Relaxed structures: P2/c InNbO4(010) on P-31m BaSb2O6(10-11)

3 cells of InNbO4(010) on 2 of BaSb2O6(10-11), with [001] along [1-210]; the film is strained by +3.6% and +1.0% in the plane and −2.1% along its normal. The learned potential PET-MAD placed the film on the substrate, for up to three pairs of terminations. DFT then relaxed up to 6 Å on each side of the interface, with the rest of the substrate held and the rest of the film rigid, and the same atoms of each slab alone.

The interface (12 Ba, 24 In, 24 Nb, 168 O and 24 Sb atoms), relaxed in r2SCAN+rVV10:
252
Lattice="5.3134 0 0 0 14.7421 0 0 0 56" pbc="T T F"
O 0.386 1.651 6.607
O 1.589 4.401 6.644
O 3.043 9.022 6.607
O 4.246 11.772 6.644
Sb 0.043 3.341 7.319
Sb 2.7 10.712 7.319
O 4.321 5.062 7.352
O 1.664 12.433 7.352
Ba 2.535 0.346 7.64
Ba 5.192 7.717 7.64
O 3.631 2.744 8.154
O 0.975 10.115 8.154
Sb 2.652 4.484 8.305
Sb 5.309 11.855 8.305
O 2.048 6.346 8.759
O 4.705 13.717 8.759
O 1.058 3.458 8.991
O 3.714 10.829 8.991
O 1.651 0.095 10.155
O 3.307 4.647 10.192
O 4.308 7.466 10.155
O 0.65 12.018 10.192
Sb 2.656 6.458 10.676
Sb 5.312 13.829 10.676
O 4.298 0.771 11.011
O 1.642 8.143 11.011
Ba 5.271 3.263 11.356
Ba 2.615 10.634 11.356
O 1.021 5.729 11.577
O 3.678 13.1 11.577
Sb 2.657 0.045 11.892
Sb 0 7.416 11.892
O 2.042 1.878 12.391
O 3.678 6.394 12.409
O 4.699 9.249 12.391
O 1.021 13.765 12.409
O 3.271 0.127 13.79
O 4.292 2.982 13.773
O 0.615 7.498 13.79
O 1.636 10.353 13.773
Sb 2.657 1.96 14.289
Sb 0 9.331 14.289
O 1.636 3.647 14.604
O 4.292 11.018 14.604
Ba 2.657 6.124 14.888
Ba 0 13.495 14.888
O 1.021 1.231 15.172
O 3.678 8.602 15.172
Sb 0 2.917 15.487
Sb 2.657 10.289 15.487
O 3.678 1.896 16.003
O 4.699 4.751 15.986
O 1.021 9.267 16.003
O 2.042 12.122 15.986
O 0.615 3 17.385
O 1.636 5.854 17.367
O 3.271 10.371 17.385
O 4.292 13.226 17.367
Sb 0 4.833 17.884
Sb 2.657 12.204 17.884
O 4.292 6.519 18.199
O 1.636 13.89 18.199
Ba 2.657 1.626 18.483
Ba 0 8.997 18.483
O 3.678 4.104 18.767
O 1.021 11.475 18.767
Sb 2.657 5.79 19.082
Sb 0 13.161 19.082
O 4.699 0.252 19.581
O 1.021 4.768 19.598
O 2.042 7.623 19.581
O 3.678 12.139 19.598
O 1.636 1.356 20.962
O 3.271 5.872 20.98
O 4.292 8.727 20.962
O 0.615 13.243 20.98
Sb 0 0.334 21.478
Sb 2.657 7.705 21.478
O 4.303 2.026 21.782
O 1.641 9.388 21.785
Ba 0.011 4.498 22.088
Ba 2.603 11.918 22.127
O 3.687 14.372 22.381
O 1.04 7.006 22.454
Sb 2.663 1.314 22.667
Sb 5.306 8.697 22.665
O 4.705 10.554 22.974
O 1.033 0.287 23.192
O 2.112 3.151 23.161
O 3.676 7.676 23.206
O 3.296 1.382 24.58
O 4.306 4.252 24.568
O 0.508 8.964 24.6
O 1.331 11.938 24.565
Sb 5.04 10.775 24.91
O 3.898 12.344 24.892
Sb 2.69 3.199 25.082
O 1.737 4.914 25.357
Ba 2.381 7.404 25.637
Ba 5.187 14.617 25.565
O 3.352 9.992 25.682
O 0.978 2.528 25.8
Sb 0.075 4.306 26.238
Sb 2.416 11.671 26.217
O 4.996 6.178 26.633
O 0.517 11.068 26.745
O 3.778 3.254 26.829
O 3.113 13.222 27.142
O 1.034 8.458 28.048
O 0.685 13.611 27.971
O 2.776 1.025 28.082
O 0.76 3.869 28.095
O 2.809 10.858 28.102
O 2.667 6.117 28.189
In 4.633 7.156 28.47
In 4.562 12.168 28.492
In 4.365 2.287 28.703
Nb 1.937 14.482 29.064
Nb 1.861 9.585 29.226
Nb 1.896 4.915 29.315
O 0.298 0.946 29.628
O 3.572 8.618 29.557
O 0.264 10.745 29.649
O 3.47 3.811 29.737
O 0.271 5.944 29.829
O 3.497 13.493 29.77
O 3.001 0.996 30.781
O 0.935 8.665 30.837
O 0.903 13.577 30.796
O 0.832 3.742 30.87
O 2.895 5.87 30.917
O 2.933 10.736 30.854
Nb 4.579 14.642 31.247
Nb 4.564 9.764 31.25
Nb 4.559 4.817 31.355
In 1.906 2.315 32.042
In 1.939 12.214 32.045
In 1.911 7.291 32.107
O 0.072 1.165 32.411
O 3.731 3.53 32.443
O 3.791 8.447 32.376
O 0.078 10.998 32.394
O 3.779 13.378 32.426
O 0.07 6.071 32.48
O 2.731 1.185 33.768
O 1.105 3.532 33.77
O 2.731 6.099 33.768
O 1.105 8.446 33.77
O 2.731 11.013 33.768
O 1.105 13.36 33.77
In 4.571 2.362 34.105
In 4.571 7.277 34.105
In 4.571 12.191 34.105
Nb 1.915 4.818 34.9
Nb 1.915 9.732 34.9
Nb 1.915 14.646 34.9
O 0.266 0.944 35.318
O 3.565 3.777 35.322
O 0.266 5.858 35.318
O 3.565 8.691 35.322
O 0.266 10.772 35.318
O 3.565 13.605 35.322
O 2.924 0.948 36.512
O 0.908 3.776 36.511
O 2.924 5.862 36.512
O 0.908 8.691 36.511
O 2.924 10.776 36.512
O 0.908 13.605 36.511
Nb 4.572 4.818 36.933
Nb 4.572 9.732 36.933
Nb 4.572 14.646 36.933
In 1.915 2.362 37.728
In 1.915 7.276 37.728
In 1.915 12.19 37.728
O 0.072 1.185 38.063
O 3.763 3.534 38.065
O 0.072 6.099 38.063
O 3.763 8.448 38.065
O 0.072 11.014 38.063
O 3.763 13.362 38.065
O 2.731 1.185 39.432
O 1.105 3.532 39.434
O 2.731 6.099 39.432
O 1.105 8.446 39.434
O 2.731 11.013 39.432
O 1.105 13.36 39.434
In 4.571 2.362 39.769
In 4.571 7.277 39.769
In 4.571 12.191 39.769
Nb 1.915 4.818 40.563
Nb 1.915 9.732 40.563
Nb 1.915 14.646 40.563
O 0.266 0.944 40.981
O 3.565 3.777 40.985
O 0.266 5.858 40.981
O 3.565 8.691 40.985
O 0.266 10.772 40.981
O 3.565 13.605 40.985
O 2.924 0.948 42.175
O 0.908 3.776 42.174
O 2.924 5.862 42.175
O 0.908 8.691 42.174
O 2.924 10.776 42.175
O 0.908 13.605 42.174
Nb 4.572 4.818 42.596
Nb 4.572 9.732 42.596
Nb 4.572 14.646 42.596
In 1.915 2.362 43.391
In 1.915 7.276 43.391
In 1.915 12.19 43.391
O 0.072 1.185 43.726
O 3.763 3.534 43.728
O 0.072 6.099 43.726
O 3.763 8.448 43.728
O 0.072 11.014 43.726
O 3.763 13.362 43.728
O 2.729 1.179 45.071
O 1.105 3.54 45.071
O 2.729 6.094 45.071
O 1.105 8.454 45.071
O 2.729 11.008 45.071
O 1.105 13.368 45.071
In 4.572 2.361 45.441
In 4.572 7.275 45.441
In 4.572 12.189 45.441
Nb 1.917 4.818 46.185
Nb 1.917 9.732 46.185
Nb 1.917 14.646 46.185
O 0.295 0.955 46.641
O 3.538 3.766 46.643
O 0.295 5.869 46.641
O 3.538 8.68 46.643
O 0.295 10.783 46.641
O 3.538 13.594 46.643
O 2.978 0.962 47.816
O 0.856 3.759 47.815
O 2.978 5.876 47.816
O 0.856 8.673 47.815
O 2.978 10.79 47.816
O 0.856 13.587 47.815
Nb 4.573 4.817 48.35
Nb 4.573 9.731 48.35
Nb 4.573 14.645 48.35
In 1.916 2.359 48.831
In 1.916 7.273 48.831
In 1.916 12.188 48.831
O 0.274 1.084 49.386
O 3.563 3.634 49.386
O 0.274 5.998 49.386
O 3.563 8.548 49.386
O 0.274 10.912 49.386
O 3.563 13.462 49.386

The strained slab of P2/c InNbO4(010) alone (24 In, 24 Nb and 96 O atoms), relaxed in r2SCAN+rVV10:
144
Lattice="5.3134 0 0 0 14.7421 0 0 0 34.56" pbc="T T F"
O 2.917 1.09 6.643
O 0.902 3.645 6.643
O 2.917 6.004 6.643
O 0.902 8.559 6.643
O 2.917 10.918 6.643
O 0.902 13.474 6.642
In 4.566 2.368 7.188
In 4.566 7.282 7.188
In 4.566 12.196 7.188
Nb 1.91 4.824 7.686
Nb 1.91 9.738 7.686
Nb 1.91 14.652 7.686
O 0.316 0.978 8.222
O 3.504 3.758 8.223
O 0.316 5.892 8.222
O 3.504 8.672 8.222
O 0.316 10.806 8.222
O 3.504 13.586 8.222
O 2.948 0.965 9.382
O 0.876 3.773 9.382
O 2.948 5.879 9.383
O 0.876 8.687 9.382
O 2.948 10.793 9.383
O 0.876 13.601 9.382
Nb 4.568 4.827 9.834
Nb 4.568 9.741 9.834
Nb 4.568 14.655 9.834
In 1.912 2.369 10.589
In 1.912 7.283 10.589
In 1.912 12.197 10.589
O 0.067 1.186 10.955
O 3.757 3.551 10.955
O 0.068 6.1 10.956
O 3.757 8.466 10.955
O 0.067 11.014 10.955
O 3.757 13.379 10.955
O 2.727 1.193 12.301
O 1.101 3.54 12.303
O 2.727 6.107 12.301
O 1.101 8.454 12.303
O 2.727 11.021 12.301
O 1.101 13.368 12.303
In 4.568 2.371 12.638
In 4.568 7.285 12.638
In 4.568 12.199 12.638
Nb 1.911 4.827 13.433
Nb 1.911 9.741 13.433
Nb 1.911 14.655 13.433
O 0.262 0.952 13.85
O 3.561 3.785 13.854
O 0.262 5.867 13.85
O 3.561 8.699 13.854
O 0.262 10.78 13.85
O 3.561 13.613 13.854
O 2.92 0.956 15.045
O 0.904 3.785 15.044
O 2.92 5.87 15.045
O 0.904 8.699 15.044
O 2.92 10.784 15.045
O 0.904 13.613 15.044
Nb 4.569 4.826 15.466
Nb 4.569 9.74 15.466
Nb 4.569 14.654 15.466
In 1.911 2.37 16.261
In 1.911 7.284 16.261
In 1.911 12.198 16.261
O 0.069 1.194 16.596
O 3.759 3.542 16.598
O 0.069 6.108 16.596
O 3.759 8.456 16.598
O 0.069 11.022 16.596
O 3.759 13.37 16.598
O 2.727 1.193 17.965
O 1.101 3.54 17.967
O 2.727 6.107 17.965
O 1.101 8.454 17.967
O 2.727 11.021 17.965
O 1.101 13.368 17.967
In 4.568 2.371 18.302
In 4.568 7.285 18.302
In 4.568 12.199 18.302
Nb 1.911 4.827 19.096
Nb 1.911 9.741 19.096
Nb 1.911 14.655 19.096
O 0.262 0.952 19.514
O 3.561 3.785 19.518
O 0.262 5.867 19.514
O 3.561 8.699 19.518
O 0.262 10.78 19.514
O 3.561 13.613 19.518
O 2.92 0.956 20.708
O 0.904 3.785 20.707
O 2.92 5.87 20.708
O 0.904 8.699 20.707
O 2.92 10.784 20.708
O 0.904 13.613 20.707
Nb 4.569 4.826 21.129
Nb 4.569 9.74 21.129
Nb 4.569 14.654 21.129
In 1.911 2.37 21.924
In 1.911 7.284 21.924
In 1.911 12.198 21.924
O 0.069 1.194 22.259
O 3.759 3.542 22.261
O 0.069 6.108 22.259
O 3.759 8.456 22.261
O 0.069 11.022 22.259
O 3.759 13.37 22.261
O 2.725 1.188 23.604
O 1.101 3.548 23.604
O 2.725 6.102 23.604
O 1.101 8.462 23.604
O 2.725 11.016 23.604
O 1.101 13.376 23.604
In 4.568 2.369 23.974
In 4.568 7.284 23.974
In 4.568 12.198 23.974
Nb 1.913 4.826 24.718
Nb 1.913 9.74 24.718
Nb 1.913 14.654 24.718
O 0.292 0.963 25.174
O 3.535 3.774 25.176
O 0.292 5.877 25.174
O 3.535 8.688 25.176
O 0.292 10.791 25.174
O 3.535 13.602 25.176
O 2.974 0.971 26.349
O 0.852 3.767 26.348
O 2.974 5.885 26.349
O 0.852 8.681 26.348
O 2.974 10.799 26.349
O 0.852 13.595 26.348
Nb 4.57 4.826 26.883
Nb 4.57 9.74 26.883
Nb 4.57 14.654 26.883
In 1.912 2.368 27.364
In 1.912 7.282 27.364
In 1.912 12.196 27.364
O 0.271 1.093 27.919
O 3.559 3.642 27.919
O 0.271 6.007 27.919
O 3.559 8.556 27.919
O 0.271 10.921 27.919
O 3.559 13.47 27.919
